Relaxed crystal structures

PdSe2Br6 (P-1), relaxed in r2SCAN+rVV10:
{"group": "P-1", "cell": {"a": 4.416, "b": 7.295, "c": 8.862, "alpha": 105.31, "beta": 98.15, "gamma": 93.33}, "sites": [["Pd", "1a", 0, 0, 0], ["Se", "2i", 0.3389, 0.2282, 0.2129], ["Br", "2i", 0.0837, 0.5032, 0.2107], ["Br", "2i", 0.249, 0.191, 0.4569], ["Br", "2i", 0.3178, 0.146, 0.8479]]}

PdPtBr4 (C2/c), relaxed in r2SCAN+rVV10:
{"group": "C2/c", "cell": {"a": 9.539, "b": 13.061, "c": 6.863, "beta": 134.46}, "sites": [["Pd", "4a", 0, 0, 0], ["Pt", "4c", 0.25, 0.75, 0.5], ["Br", "8f", 0.3045, 0.9101, 0.3779], ["Br", "8f", 0.8173, 0.84, 0.7622]]}

PdBr2 (I41/a), no spin, relaxed in r2SCAN+rVV10:
{"group": "I4_1/a", "origin": 1, "cell": {"a": 6.85, "c": 13.035}, "sites": [["Pd", "8c", 0, 0.25, 0.125], ["Br", "16f", 0.1759, 0.3053, 0.9634]]}

PdPtBr4 (P42/m), relaxed in r2SCAN+rVV10:
{"group": "P4_2/m", "cell": {"a": 6.848, "c": 7.127}, "sites": [["Pd", "2e", 0, 0, 0.25], ["Pt", "2c", 0, 0.5, 0], ["Br", "8k", 0.3159, 0.1699, 0.2573]]}

PdPtBr4 (P-1), relaxed in r2SCAN+rVV10:
{"group": "P-1", "cell": {"a": 6.859, "b": 6.776, "c": 6.975, "alpha": 85.25, "beta": 87.19, "gamma": 90.17}, "sites": [["Pd", "2i", 0.0056, 0.4486, 0.2592], ["Pt", "1a", 0, 0, 0], ["Pt", "1h", 0.5, 0.5, 0.5], ["Br", "2i", 0.1562, 0.8769, 0.713], ["Br", "2i", 0.1852, 0.7662, 0.2044], ["Br", "2i", 0.3092, 0.3917, 0.7941], ["Br", "2i", 0.3157, 0.276, 0.3203]]}

PdPtBr4 (P-1), relaxed in r2SCAN:
{"group": "P-1", "cell": {"a": 6.976, "b": 6.92, "c": 7.114, "alpha": 84.95, "beta": 87.38, "gamma": 90.3}, "sites": [["Pd", "2i", 0.0033, 0.454, 0.2571], ["Pt", "1a", 0, 0, 0], ["Pt", "1h", 0.5, 0.5, 0.5], ["Br", "2i", 0.1503, 0.8689, 0.7226], ["Br", "2i", 0.1744, 0.7694, 0.2083], ["Br", "2i", 0.3104, 0.3934, 0.7881], ["Br", "2i", 0.3112, 0.29, 0.3194]]}

CoPdBr5 (C2/c), relaxed in r2SCAN+rVV10:
{"group": "C2/c", "cell": {"a": 14.642, "b": 6.493, "c": 8.576, "beta": 120.06}, "sites": [["Co", "4a", 0, 0, 0], ["Pd", "4c", 0.25, 0.75, 0.5], ["Br", "4e", 0, 0.1643, 0.25], ["Br", "8f", 0.1716, 0.8418, 0.1794], ["Br", "8f", 0.0811, 0.688, 0.4811]]}

PdPtBr4 (R-3), relaxed in r2SCAN+rVV10:
{"group": "R-3", "cell": {"a": 10.949, "c": 15.678}, "sites": [["Pd", "9e", 0.5, 0, 0], ["Pt", "9d", 0.5, 0, 0.5], ["Br", "18f", 0.8053, 0.0897, 0.3149], ["Br", "18f", 0.7983, 0.0882, 0.8166]]}

PdPtBr4 (P-4n2), no spin, relaxed in r2SCAN+rVV10:
{"group": "P-4n2", "cell": {"a": 6.766, "c": 7.13}, "sites": [["Pt", "2a", 0, 0, 0], ["Pd", "2c", 0, 0.5, 0.25], ["Br", "8i", 0.1751, 0.3144, 0.0034]]}
